Relaxed structures from a DFT study of the reaction Ge2H6(g) → GeH3* + GeH3* (dissociative adsorption; the two halves go to facing atoms of two dimer rows) at whichever two nearby dimer atoms give the lowest path (bare Si and bare Si) on clean Ge(001)-2×1, with its top layer of Si

They can include metastable forms and reference structures, such as a clean host or a free molecule. Learned potentials proposed many of the starting structures, and made any amorphous part.

A slab (Ge98H38Si16), relaxed in r2SCAN+rVV10 with the first 64 atoms held:
152
Lattice="16.001 0 0 0 16.001 0 0 0 27.5" pbc="T T F"
H 2 0.829 6
H 6 0.829 6
H 10.001 0.829 6
H 14.001 0.829 6
H 2 3.171 6
H 6 3.171 6
H 10.001 3.171 6
H 14.001 3.171 6
H 2 4.829 6
H 6 4.829 6
H 10.001 4.829 6
H 14.001 4.829 6
H 2 7.171 6
H 6 7.171 6
H 10.001 7.171 6
H 14.001 7.171 6
H 2 8.83 6
H 6 8.83 6
H 10.001 8.83 6
H 14.001 8.83 6
H 2 11.172 6
H 6 11.172 6
H 10.001 11.172 6
H 14.001 11.172 6
H 2 12.83 6
H 6 12.83 6
H 10.001 12.83 6
H 14.001 12.83 6
H 2 15.172 6
H 6 15.172 6
H 10.001 15.172 6
H 14.001 15.172 6
Ge 2 2 7
Ge 6 2 7
Ge 10.001 2 7
Ge 14.001 2 7
Ge 2 6 7
Ge 6 6 7
Ge 10.001 6 7
Ge 14.001 6 7
Ge 2 10.001 7
Ge 6 10.001 7
Ge 10.001 10.001 7
Ge 14.001 10.001 7
Ge 2 14.001 7
Ge 6 14.001 7
Ge 10.001 14.001 7
Ge 14.001 14.001 7
Ge 0 2 8.414
Ge 4 2 8.414
Ge 8.001 2 8.414
Ge 12.001 2 8.414
Ge 0 6 8.414
Ge 4 6 8.414
Ge 8.001 6 8.414
Ge 12.001 6 8.414
Ge 0 10.001 8.414
Ge 4 10.001 8.414
Ge 8.001 10.001 8.414
Ge 12.001 10.001 8.414
Ge 0 14.001 8.414
Ge 4 14.001 8.414
Ge 8.001 14.001 8.414
Ge 12.001 14.001 8.414
Ge 4.015 0 9.828
Ge 7.926 0 9.821
Ge 12.014 0 9.826
Ge 15.925 0 9.82
Ge 4.072 3.999 9.818
Ge 7.987 3.999 9.826
Ge 12.068 4.002 9.827
Ge 15.983 4.001 9.827
Ge 4.012 8 9.825
Ge 7.933 8.001 9.815
Ge 12.024 8.001 9.819
Ge 15.927 8.001 9.82
Ge 4.072 12.002 9.818
Ge 7.988 12.002 9.827
Ge 12.068 11.999 9.827
Ge 15.983 12.001 9.828
Ge 1.958 -0.001 11.121
Ge 9.959 0 11.123
Ge 2.04 4.001 11.12
Ge 10.033 4.002 11.136
Ge 1.958 7.999 11.124
Ge 9.971 8.001 11.107
Ge 2.04 12.001 11.121
Ge 10.033 11.999 11.138
Ge 6.032 3.992 11.346
Ge 5.972 8 11.341
Ge 6.031 12.007 11.346
Ge 5.969 0 11.356
Ge 13.967 0 11.353
Ge 14.031 4.005 11.357
Ge 13.974 8 11.353
Ge 14.031 11.996 11.357
Ge 2.002 2.001 12.492
Ge 10 1.995 12.501
Ge 2.002 5.998 12.498
Ge 10.035 6.011 12.479
Ge 2.002 10.001 12.496
Ge 10.036 9.989 12.482
Ge 2.001 14 12.496
Ge 9.999 14.007 12.503
Ge 6.004 1.999 12.838
Ge 14.004 2 12.832
Ge 5.993 5.997 12.811
Ge 13.995 6.003 12.837
Ge 5.991 10.003 12.811
Ge 13.996 9.997 12.838
Ge 6.003 14.001 12.836
Ge 14.005 14.001 12.83
Ge 0.131 1.898 14.137
Ge 3.873 2.104 14.137
Ge 11.878 2.099 14.14
Ge 3.878 5.894 14.139
Ge 8.136 6.04 14.077
Ge 11.852 5.96 14.115
Ge 0.125 6.105 14.139
Ge 0.127 9.897 14.138
Ge 8.135 9.96 14.078
Ge 11.855 10.038 14.116
Ge 3.876 10.108 14.139
Ge 3.875 13.896 14.14
Ge 11.879 13.909 14.137
Ge 0.129 14.103 14.14
Ge 8.13 14.117 14.148
Ge 8.132 1.885 14.15
Si 9.076 3.976 14.848
Si 9.073 12.025 14.842
Si 2.961 0 14.852
Si 10.958 0.003 14.866
Si 1.043 4.003 14.853
Si 2.97 8 14.852
Si 1.043 11.999 14.854
Si 8.855 8 15.308
Si 11.26 7.999 15.294
Si 11.288 4.028 15.519
Si 11.285 11.975 15.506
Si 0.739 0 15.571
Si 8.735 0 15.589
Si 3.268 3.999 15.575
Si 0.747 8.001 15.567
Si 3.269 12.002 15.576
H 6.364 8.052 17.33
H 13.594 7.864 17.496
Ge 7.884 7.985 17.473
Ge 12.071 7.983 17.526
H 8.25 6.702 18.214
H 11.689 9.272 18.247
H 11.498 6.796 18.294
H 8.353 9.188 18.287

A slab (Ge98H38Si16), relaxed in r2SCAN+rVV10 with the first 64 atoms held:
152
Lattice="16.001 0 0 0 16.001 0 0 0 27.5" pbc="T T F"
H 2 0.829 6
H 6 0.829 6
H 10.001 0.829 6
H 14.001 0.829 6
H 2 3.171 6
H 6 3.171 6
H 10.001 3.171 6
H 14.001 3.171 6
H 2 4.829 6
H 6 4.829 6
H 10.001 4.829 6
H 14.001 4.829 6
H 2 7.171 6
H 6 7.171 6
H 10.001 7.171 6
H 14.001 7.171 6
H 2 8.83 6
H 6 8.83 6
H 10.001 8.83 6
H 14.001 8.83 6
H 2 11.172 6
H 6 11.172 6
H 10.001 11.172 6
H 14.001 11.172 6
H 2 12.83 6
H 6 12.83 6
H 10.001 12.83 6
H 14.001 12.83 6
H 2 15.172 6
H 6 15.172 6
H 10.001 15.172 6
H 14.001 15.172 6
Ge 2 2 7
Ge 6 2 7
Ge 10.001 2 7
Ge 14.001 2 7
Ge 2 6 7
Ge 6 6 7
Ge 10.001 6 7
Ge 14.001 6 7
Ge 2 10.001 7
Ge 6 10.001 7
Ge 10.001 10.001 7
Ge 14.001 10.001 7
Ge 2 14.001 7
Ge 6 14.001 7
Ge 10.001 14.001 7
Ge 14.001 14.001 7
Ge 0 2 8.414
Ge 4 2 8.414
Ge 8.001 2 8.414
Ge 12.001 2 8.414
Ge 0 6 8.414
Ge 4 6 8.414
Ge 8.001 6 8.414
Ge 12.001 6 8.414
Ge 0 10.001 8.414
Ge 4 10.001 8.414
Ge 8.001 10.001 8.414
Ge 12.001 10.001 8.414
Ge 0 14.001 8.414
Ge 4 14.001 8.414
Ge 8.001 14.001 8.414
Ge 12.001 14.001 8.414
Ge 4.022 0.002 9.825
Ge 15.942 0 9.809
Ge 4.073 4 9.82
Ge 7.978 3.999 9.83
Ge 12.046 4.003 9.837
Ge 15.978 4.002 9.832
Ge 4.019 7.998 9.826
Ge 7.952 8 9.832
Ge 12.03 8.009 9.821
Ge 15.936 8.001 9.814
Ge 4.062 12.002 9.811
Ge 7.974 12.002 9.818
Ge 12.072 12 9.819
Ge 15.981 11.999 9.828
Ge 7.94 15.998 9.831
Ge 12.019 15.992 9.826
Ge 1.967 0.003 11.118
Ge 2.038 4.004 11.121
Ge 1.963 7.999 11.121
Ge 9.994 7.988 11.139
Ge 2.036 11.998 11.121
Ge 10.027 11.976 11.108
Ge 9.976 15.994 11.149
Ge 10.011 4.012 11.159
Ge 13.986 0.001 11.327
Ge 5.976 7.983 11.345
Ge 13.988 8.004 11.34
Ge 6.016 12.004 11.333
Ge 5.973 0.021 11.356
Ge 6.025 4.005 11.358
Ge 14.014 4.022 11.357
Ge 14.026 11.981 11.358
Ge 2.001 2.001 12.491
Ge 9.956 1.996 12.519
Ge 2 6.001 12.501
Ge 9.993 6.008 12.541
Ge 1.998 9.999 12.495
Ge 10.063 10.005 12.487
Ge 2 14.002 12.487
Ge 10.01 13.955 12.494
Ge 14.027 1.997 12.799
Ge 6.016 6 12.847
Ge 13.979 6.022 12.84
Ge 5.973 9.998 12.788
Ge 13.984 9.984 12.842
Ge 5.969 14.006 12.804
Ge 14.039 14.008 12.796
Ge 6.013 2.012 12.853
Ge 8.108 9.91 14.044
Ge 0.133 1.897 14.134
Ge 11.916 2.02 14.123
Ge 3.873 2.109 14.136
Ge 3.879 5.897 14.138
Ge 8.148 6.003 14.141
Ge 0.116 6.115 14.134
Ge 0.121 9.89 14.135
Ge 11.858 9.871 14.143
Ge 3.872 10.1 14.134
Ge 3.863 13.902 14.135
Ge 11.924 13.958 14.099
Ge 0.138 14.106 14.138
Ge 8.085 14.111 14.116
Ge 8.142 2.01 14.169
Ge 11.873 6.203 14.175
Si 1.028 4.011 14.847
Si 10.932 4.095 14.808
Si 1.039 11.992 14.846
Si 8.89 12 14.834
Si 10.892 15.989 14.83
Si 2.957 0.008 14.851
Si 2.963 7.996 14.856
Si 11.24 11.949 15.246
Si 8.904 8.001 15.328
Si 8.729 4.015 15.418
Si 8.685 0.022 15.513
Si 0.731 0.002 15.577
Si 3.25 4.003 15.565
Si 0.738 8.002 15.573
Si 3.265 12 15.566
Si 11.318 8.048 15.7
H 6.197 8.25 17.06
Ge 7.698 8.201 17.367
Ge 11.703 12.031 17.577
H 13.205 11.868 17.784
H 8.072 9.506 18.072
H 11.268 13.383 18.138
H 7.959 7.035 18.316
H 10.967 10.917 18.311

A slab (Ge98H38Si16), relaxed in r2SCAN+rVV10 with the first 64 atoms held:
152
Lattice="16.001 0 0 0 16.001 0 0 0 27.5" pbc="T T F"
H 2 0.829 6
H 6 0.829 6
H 10.001 0.829 6
H 14.001 0.829 6
H 2 3.171 6
H 6 3.171 6
H 10.001 3.171 6
H 14.001 3.171 6
H 2 4.829 6
H 6 4.829 6
H 10.001 4.829 6
H 14.001 4.829 6
H 2 7.171 6
H 6 7.171 6
H 10.001 7.171 6
H 14.001 7.171 6
H 2 8.83 6
H 6 8.83 6
H 10.001 8.83 6
H 14.001 8.83 6
H 2 11.172 6
H 6 11.172 6
H 10.001 11.172 6
H 14.001 11.172 6
H 2 12.83 6
H 6 12.83 6
H 10.001 12.83 6
H 14.001 12.83 6
H 2 15.172 6
H 6 15.172 6
H 10.001 15.172 6
H 14.001 15.172 6
Ge 2 2 7
Ge 6 2 7
Ge 10.001 2 7
Ge 14.001 2 7
Ge 2 6 7
Ge 6 6 7
Ge 10.001 6 7
Ge 14.001 6 7
Ge 2 10.001 7
Ge 6 10.001 7
Ge 10.001 10.001 7
Ge 14.001 10.001 7
Ge 2 14.001 7
Ge 6 14.001 7
Ge 10.001 14.001 7
Ge 14.001 14.001 7
Ge 0 2 8.414
Ge 4 2 8.414
Ge 8.001 2 8.414
Ge 12.001 2 8.414
Ge 0 6 8.414
Ge 4 6 8.414
Ge 8.001 6 8.414
Ge 12.001 6 8.414
Ge 0 10.001 8.414
Ge 4 10.001 8.414
Ge 8.001 10.001 8.414
Ge 12.001 10.001 8.414
Ge 0 14.001 8.414
Ge 4 14.001 8.414
Ge 8.001 14.001 8.414
Ge 12.001 14.001 8.414
Ge 4.016 0 9.828
Ge 7.927 0 9.82
Ge 12.013 0 9.826
Ge 15.925 0 9.821
Ge 4.072 3.999 9.819
Ge 7.987 3.999 9.826
Ge 12.068 4.002 9.827
Ge 15.983 4.001 9.827
Ge 4.012 8 9.826
Ge 7.934 8.001 9.815
Ge 12.025 8 9.819
Ge 15.927 8 9.82
Ge 4.072 12.002 9.819
Ge 7.988 12.002 9.827
Ge 12.068 11.999 9.827
Ge 15.983 12.001 9.827
Ge 1.958 -0.001 11.121
Ge 9.959 -0.001 11.122
Ge 2.04 4.001 11.12
Ge 10.033 4.001 11.137
Ge 1.958 8 11.124
Ge 9.971 8 11.107
Ge 2.04 12.001 11.12
Ge 10.034 11.999 11.138
Ge 6.032 3.992 11.347
Ge 5.973 8 11.341
Ge 6.033 12.007 11.347
Ge 5.97 0 11.357
Ge 13.966 0 11.354
Ge 14.031 4.005 11.357
Ge 13.973 8 11.353
Ge 14.031 11.996 11.357
Ge 2.002 2 12.492
Ge 9.999 1.993 12.502
Ge 2.001 5.999 12.498
Ge 10.036 6.011 12.479
Ge 2.002 10.002 12.495
Ge 10.037 9.988 12.481
Ge 2.002 14 12.495
Ge 9.999 14.007 12.504
Ge 6.006 1.999 12.838
Ge 14.003 2.001 12.832
Ge 5.994 5.997 12.811
Ge 13.994 6.003 12.837
Ge 5.994 10.003 12.812
Ge 13.995 9.997 12.838
Ge 6.006 14.001 12.837
Ge 14.004 14 12.831
Ge 0.131 1.897 14.136
Ge 3.874 2.103 14.136
Ge 11.878 2.099 14.141
Ge 3.878 5.894 14.138
Ge 8.137 6.041 14.078
Ge 11.852 5.958 14.116
Ge 0.125 6.106 14.139
Ge 0.127 9.896 14.137
Ge 8.137 9.961 14.079
Ge 11.854 10.042 14.118
Ge 3.877 10.107 14.137
Ge 3.875 13.897 14.139
Ge 11.879 13.903 14.142
Ge 0.13 14.104 14.138
Ge 8.132 1.884 14.153
Ge 8.131 14.119 14.154
Si 9.079 3.976 14.845
Si 9.077 12.026 14.844
Si 2.961 -0.001 14.853
Si 10.96 0 14.863
Si 1.043 4.003 14.851
Si 2.969 8.001 14.851
Si 1.043 11.999 14.852
Si 8.858 8.001 15.309
Si 11.262 7.999 15.293
Si 11.289 4.028 15.524
Si 11.287 11.974 15.522
Si 0.738 0 15.571
Si 8.738 0.001 15.597
Si 3.268 3.999 15.572
Si 0.747 8.001 15.568
Si 3.269 12.002 15.573
H 6.371 8.062 17.335
H 13.604 7.801 17.474
Ge 7.891 7.991 17.476
Ge 12.088 7.984 17.52
H 8.254 6.71 18.221
H 11.771 9.3 18.222
H 11.477 6.835 18.317
H 8.364 9.195 18.285

A slab (Ge98H38Si16), relaxed in r2SCAN+rVV10 with the first 64 atoms held:
152
Lattice="16.001 0 0 0 16.001 0 0 0 27.5" pbc="T T F"
H 2 0.829 6
H 6 0.829 6
H 10.001 0.829 6
H 14.001 0.829 6
H 2 3.171 6
H 6 3.171 6
H 10.001 3.171 6
H 14.001 3.171 6
H 2 4.829 6
H 6 4.829 6
H 10.001 4.829 6
H 14.001 4.829 6
H 2 7.171 6
H 6 7.171 6
H 10.001 7.171 6
H 14.001 7.171 6
H 2 8.83 6
H 6 8.83 6
H 10.001 8.83 6
H 14.001 8.83 6
H 2 11.172 6
H 6 11.172 6
H 10.001 11.172 6
H 14.001 11.172 6
H 2 12.83 6
H 6 12.83 6
H 10.001 12.83 6
H 14.001 12.83 6
H 2 15.172 6
H 6 15.172 6
H 10.001 15.172 6
H 14.001 15.172 6
Ge 2 2 7
Ge 6 2 7
Ge 10.001 2 7
Ge 14.001 2 7
Ge 2 6 7
Ge 6 6 7
Ge 10.001 6 7
Ge 14.001 6 7
Ge 2 10.001 7
Ge 6 10.001 7
Ge 10.001 10.001 7
Ge 14.001 10.001 7
Ge 2 14.001 7
Ge 6 14.001 7
Ge 10.001 14.001 7
Ge 14.001 14.001 7
Ge 0 2 8.414
Ge 4 2 8.414
Ge 8.001 2 8.414
Ge 12.001 2 8.414
Ge 0 6 8.414
Ge 4 6 8.414
Ge 8.001 6 8.414
Ge 12.001 6 8.414
Ge 0 10.001 8.414
Ge 4 10.001 8.414
Ge 8.001 10.001 8.414
Ge 12.001 10.001 8.414
Ge 0 14.001 8.414
Ge 4 14.001 8.414
Ge 8.001 14.001 8.414
Ge 12.001 14.001 8.414
Ge 4.016 0 9.828
Ge 7.927 0 9.82
Ge 12.014 0 9.826
Ge 15.926 0 9.82
Ge 4.072 3.999 9.819
Ge 7.987 3.999 9.826
Ge 12.068 4.002 9.827
Ge 15.984 4.001 9.827
Ge 4.012 8 9.826
Ge 7.934 8.001 9.815
Ge 12.025 8 9.819
Ge 15.928 8 9.82
Ge 4.073 12.002 9.819
Ge 7.988 12.002 9.827
Ge 12.068 11.999 9.827
Ge 15.984 12.001 9.828
Ge 1.959 -0.001 11.121
Ge 9.96 0 11.122
Ge 2.04 4.001 11.121
Ge 10.033 4.003 11.137
Ge 1.959 8 11.124
Ge 9.972 8.001 11.106
Ge 2.041 12 11.121
Ge 10.034 12 11.138
Ge 6.032 3.992 11.346
Ge 5.973 8.001 11.341
Ge 6.033 12.008 11.347
Ge 5.97 -0.001 11.356
Ge 13.968 0 11.353
Ge 14.032 4.005 11.357
Ge 13.974 8 11.354
Ge 14.032 11.996 11.358
Ge 2.003 2 12.493
Ge 10.001 1.994 12.5
Ge 2.003 5.999 12.499
Ge 10.036 6.012 12.48
Ge 2.004 10.001 12.497
Ge 10.037 9.989 12.48
Ge 2.004 14 12.495
Ge 10 14.008 12.504
Ge 6.005 1.999 12.837
Ge 14.005 2.001 12.831
Ge 5.993 5.997 12.81
Ge 13.996 6.003 12.837
Ge 5.993 10.003 12.812
Ge 13.996 9.997 12.838
Ge 6.006 14.001 12.837
Ge 14.005 14 12.831
Ge 0.132 1.897 14.138
Ge 8.132 1.884 14.149
Ge 3.874 2.103 14.137
Ge 11.879 2.096 14.138
Ge 3.879 5.894 14.139
Ge 8.136 6.041 14.077
Ge 11.853 5.96 14.115
Ge 0.125 6.105 14.139
Ge 0.127 9.896 14.138
Ge 8.138 9.961 14.077
Ge 11.854 10.04 14.116
Ge 3.878 10.108 14.139
Ge 3.876 13.897 14.14
Ge 11.881 13.904 14.141
Ge 0.131 14.103 14.139
Ge 8.131 14.118 14.152
Si 9.076 3.976 14.844
Si 9.076 12.026 14.844
Si 2.964 -0.001 14.855
Si 10.961 -0.001 14.864
Si 1.044 4.002 14.852
Si 2.972 8.001 14.854
Si 1.044 11.999 14.853
Si 8.856 8.001 15.308
Si 11.261 7.999 15.294
Si 11.288 4.026 15.515
Si 11.287 11.974 15.516
Si 0.74 0 15.572
Si 8.738 0.001 15.592
Si 3.269 3.999 15.574
Si 0.749 8.001 15.568
Si 3.27 12.002 15.577
H 6.356 8.122 17.308
H 13.609 7.856 17.47
Ge 7.872 8.003 17.467
Ge 12.089 8.001 17.52
H 8.186 6.707 18.209
H 11.739 9.31 18.219
H 11.507 6.839 18.32
H 8.371 9.188 18.289

A slab (Ge98H38Si16), relaxed in r2SCAN+rVV10 with the first 64 atoms held:
152
Lattice="16.001 0 0 0 16.001 0 0 0 27.5" pbc="T T F"
H 2 0.829 6
H 6 0.829 6
H 10.001 0.829 6
H 14.001 0.829 6
H 2 3.171 6
H 6 3.171 6
H 10.001 3.171 6
H 14.001 3.171 6
H 2 4.829 6
H 6 4.829 6
H 10.001 4.829 6
H 14.001 4.829 6
H 2 7.171 6
H 6 7.171 6
H 10.001 7.171 6
H 14.001 7.171 6
H 2 8.83 6
H 6 8.83 6
H 10.001 8.83 6
H 14.001 8.83 6
H 2 11.172 6
H 6 11.172 6
H 10.001 11.172 6
H 14.001 11.172 6
H 2 12.83 6
H 6 12.83 6
H 10.001 12.83 6
H 14.001 12.83 6
H 2 15.172 6
H 6 15.172 6
H 10.001 15.172 6
H 14.001 15.172 6
Ge 2 2 7
Ge 6 2 7
Ge 10.001 2 7
Ge 14.001 2 7
Ge 2 6 7
Ge 6 6 7
Ge 10.001 6 7
Ge 14.001 6 7
Ge 2 10.001 7
Ge 6 10.001 7
Ge 10.001 10.001 7
Ge 14.001 10.001 7
Ge 2 14.001 7
Ge 6 14.001 7
Ge 10.001 14.001 7
Ge 14.001 14.001 7
Ge 0 2 8.414
Ge 4 2 8.414
Ge 8.001 2 8.414
Ge 12.001 2 8.414
Ge 0 6 8.414
Ge 4 6 8.414
Ge 8.001 6 8.414
Ge 12.001 6 8.414
Ge 0 10.001 8.414
Ge 4 10.001 8.414
Ge 8.001 10.001 8.414
Ge 12.001 10.001 8.414
Ge 0 14.001 8.414
Ge 4 14.001 8.414
Ge 8.001 14.001 8.414
Ge 12.001 14.001 8.414
Ge 4.015 0.001 9.823
Ge 15.934 0.002 9.813
Ge 4.076 4 9.819
Ge 7.994 3.999 9.833
Ge 12.06 4.002 9.836
Ge 15.979 4.002 9.832
Ge 4.012 7.999 9.825
Ge 7.942 8.002 9.821
Ge 12.022 8.005 9.829
Ge 15.929 7.999 9.816
Ge 4.067 12.003 9.812
Ge 7.978 12.002 9.819
Ge 12.074 12.001 9.82
Ge 15.985 12 9.825
Ge 7.932 15.996 9.825
Ge 12.016 15.993 9.83
Ge 1.962 0.003 11.12
Ge 2.041 4.003 11.118
Ge 1.958 7.998 11.122
Ge 9.97 7.984 11.136
Ge 2.039 11.998 11.119
Ge 10.031 11.981 11.112
Ge 9.963 15.992 11.141
Ge 10.033 4.009 11.164
Ge 5.966 0.012 11.347
Ge 13.981 0.012 11.339
Ge 6.036 4.002 11.349
Ge 5.971 7.991 11.336
Ge 13.983 7.992 11.349
Ge 6.023 12.004 11.336
Ge 14.026 4.02 11.367
Ge 14.033 11.984 11.354
Ge 2.004 2.003 12.491
Ge 9.996 1.986 12.512
Ge 2.005 5.999 12.5
Ge 10.05 6.009 12.543
Ge 2.005 10 12.495
Ge 10.068 9.999 12.481
Ge 2.004 14.001 12.487
Ge 10.012 13.963 12.496
Ge 6.004 2.005 12.836
Ge 14.014 2.005 12.825
Ge 6.01 6.001 12.825
Ge 5.982 9.999 12.793
Ge 13.999 9.984 12.83
Ge 5.978 14.007 12.809
Ge 14.043 14.009 12.794
Ge 13.975 6.013 12.861
Ge 8.126 9.933 14.043
Ge 0.136 1.902 14.136
Ge 8.13 1.901 14.147
Ge 3.875 2.11 14.137
Ge 11.894 2.108 14.136
Ge 3.885 5.897 14.136
Ge 0.123 6.11 14.134
Ge 8.138 6.078 14.123
Ge 0.128 9.891 14.135
Ge 11.879 9.866 14.122
Ge 3.879 10.103 14.133
Ge 3.868 13.901 14.135
Ge 11.93 13.973 14.091
Ge 0.141 14.106 14.138
Ge 8.094 14.133 14.124
Ge 11.859 6.096 14.189
Si 2.961 0.007 14.85
Si 9.058 3.998 14.838
Si 1.044 11.993 14.846
Si 8.905 12.022 14.815
Si 10.957 0.023 14.851
Si 1.044 4.011 14.851
Si 2.973 7.998 14.854
Si 11.251 11.952 15.23
Si 8.971 8.029 15.327
Si 11.268 4.06 15.431
Si 0.739 0.004 15.573
Si 8.732 0 15.568
Si 3.269 4.005 15.573
Si 0.749 8 15.568
Si 11.367 8.019 15.635
Si 3.271 12 15.567
H 6.235 8.19 17.017
Ge 7.73 8.159 17.349
Ge 11.72 12.032 17.56
H 13.226 11.878 17.759
H 8.071 9.445 18.101
H 11.28 13.379 18.126
H 7.996 6.965 18.263
H 10.996 10.911 18.294
